Relaxed point defects in MnCo8 (I4/mmm)

Each is one defect in a periodic cell, named by the atoms that it adds and removes. Nearby atoms may have rearranged, and its site needn't be the most stable one. Unless it was free, the lattice is the bulk crystal's, which may come from another functional.

One Co vacancy (Co63Mn8, net moment 143.2 μB), relaxed in r2SCAN:
71
Lattice="7.5176 0 -7.1011 0 -7.5176 -7.1011 -7.5176 0 -7.1011" pbc="T T T"
Co 0.001 -4.962 -17.743
Co -3.794 -6.324 -15.952
Co 3.765 -6.312 -15.969
Co -1.314 -6.211 -15.967
Co 1.296 -6.214 -15.965
Co -1.197 -3.748 -15.973
Co 1.21 -3.749 -15.976
Co -5.057 -5.147 -14.202
Co -2.46 -5.063 -14.202
Co 2.463 -5.039 -14.202
Co -0.003 -4.949 -14.202
Co -2.447 -2.462 -14.202
Co 0.024 -2.538 -14.202
Co -3.794 -6.324 -12.453
Co 3.765 -6.312 -12.435
Co -6.225 -6.23 -12.393
Co -1.314 -6.211 -12.437
Co 1.296 -6.214 -12.44
Co 6.227 -6.232 -12.43
Mn -3.754 -3.772 -12.443
Co -1.197 -3.748 -12.431
Co 1.21 -3.749 -12.429
Mn 3.764 -3.746 -12.443
Co -1.291 -1.286 -12.43
Co 1.293 -1.288 -12.393
Co -2.46 -5.057 -10.653
Co 2.47 -5.054 -10.666
Co 5.058 -5.057 -10.651
Co 0.001 -4.962 -10.661
Co -5.048 -2.464 -10.666
Co -2.46 -2.46 -10.651
Co 5.058 -2.46 -10.653
Co -5.048 -5.054 -10.637
Co 0.001 -2.556 -10.642
Co 2.47 -2.464 -10.637
Co -2.572 0 -10.641
Mn -0.018 0 -10.62
Co 2.551 0 -10.64
Co -1.291 -6.232 -8.873
Co 1.293 -6.23 -8.911
Co -1.197 -3.77 -8.872
Co 1.21 -3.768 -8.874
Mn 3.764 -3.772 -8.861
Mn -3.754 -3.746 -8.861
Co -6.225 -1.288 -8.911
Co -1.314 -1.306 -8.866
Co 1.296 -1.303 -8.864
Co 6.227 -1.286 -8.873
Co -3.794 -1.193 -8.851
Co 3.765 -1.205 -8.868
Co -2.447 -5.056 -7.101
Co 0.024 -4.98 -7.101
Co -0.003 -2.569 -7.101
Co -2.46 -2.455 -7.101
Co 2.463 -2.479 -7.101
Co -5.057 -2.371 -7.101
Mn -7.417 0 -7.101
Co -2.613 0 -7.101
Mn -0.021 0 -7.101
Co 2.561 0 -7.101
Co 4.985 0 -7.101
Co -3.794 -1.193 -5.351
Co -1.197 -3.77 -5.33
Co 1.21 -3.768 -5.328
Co -1.314 -1.306 -5.336
Co 1.296 -1.303 -5.339
Co 3.765 -1.205 -5.334
Co 0.001 -2.556 -3.56
Co -2.572 0 -3.561
Mn -0.018 0 -3.582
Co 2.551 0 -3.562

One Mn vacancy (Co64Mn7, net moment 141.3 μB), relaxed in r2SCAN:
71
Lattice="7.5176 0 -7.1011 0 -7.5176 -7.1011 -7.5176 0 -7.1011" pbc="T T T"
Co 0 -4.96 -17.738
Co -3.779 -6.313 -15.968
Co 3.779 -6.313 -15.968
Co -1.307 -6.21 -15.959
Co 1.307 -6.21 -15.959
Co -1.205 -3.739 -15.968
Co 1.205 -3.739 -15.968
Co -2.471 -5.047 -14.202
Co 2.471 -5.047 -14.202
Co 0 -4.936 -14.202
Co 0 -2.462 -14.202
Co -6.255 -6.255 -12.448
Co -3.779 -6.313 -12.436
Co 3.779 -6.313 -12.436
Co 6.255 -6.255 -12.448
Co -1.307 -6.21 -12.446
Co 1.307 -6.21 -12.446
Mn -3.759 -3.759 -12.419
Mn 3.759 -3.759 -12.419
Co -1.205 -3.739 -12.436
Co 1.205 -3.739 -12.436
Co -1.262 -1.262 -12.448
Co 1.262 -1.262 -12.448
Co -5.063 -5.063 -10.651
Co -2.455 -5.063 -10.652
Co 2.455 -5.063 -10.652
Co 5.063 -5.063 -10.651
Co 0 -4.96 -10.667
Co -5.063 -2.455 -10.652
Co -2.455 -2.455 -10.651
Co 2.455 -2.455 -10.651
Co 5.063 -2.455 -10.652
Co 0 -2.557 -10.637
Co -2.557 0 -10.637
Mn 0 0 -10.623
Co 2.557 0 -10.637
Co -1.262 -6.255 -8.855
Co 1.262 -6.255 -8.855
Mn -3.759 -3.759 -8.885
Co -1.205 -3.779 -8.867
Co 1.205 -3.779 -8.867
Mn 3.759 -3.759 -8.885
Co -6.255 -1.262 -8.855
Co -1.307 -1.307 -8.858
Co 1.307 -1.307 -8.858
Co 6.255 -1.262 -8.855
Co -3.779 -1.205 -8.867
Co 3.779 -1.205 -8.867
Co -2.451 -5.067 -7.101
Co 0 -5.056 -7.101
Co 2.451 -5.067 -7.101
Co 0 -2.582 -7.101
Co -5.067 -2.451 -7.101
Co -2.471 -2.471 -7.101
Co 2.471 -2.471 -7.101
Co 5.067 -2.451 -7.101
Co -5.056 0 -7.101
Co -2.582 0 -7.101
Mn 0 0 -7.101
Co 2.582 0 -7.101
Co 5.056 0 -7.101
Co -1.205 -3.779 -5.335
Co 1.205 -3.779 -5.335
Co -1.307 -1.307 -5.344
Co 1.307 -1.307 -5.344
Co -3.779 -1.205 -5.335
Co 3.779 -1.205 -5.335
Co 0 -2.557 -3.565
Co -2.557 0 -3.565
Mn 0 0 -3.58
Co 2.557 0 -3.565
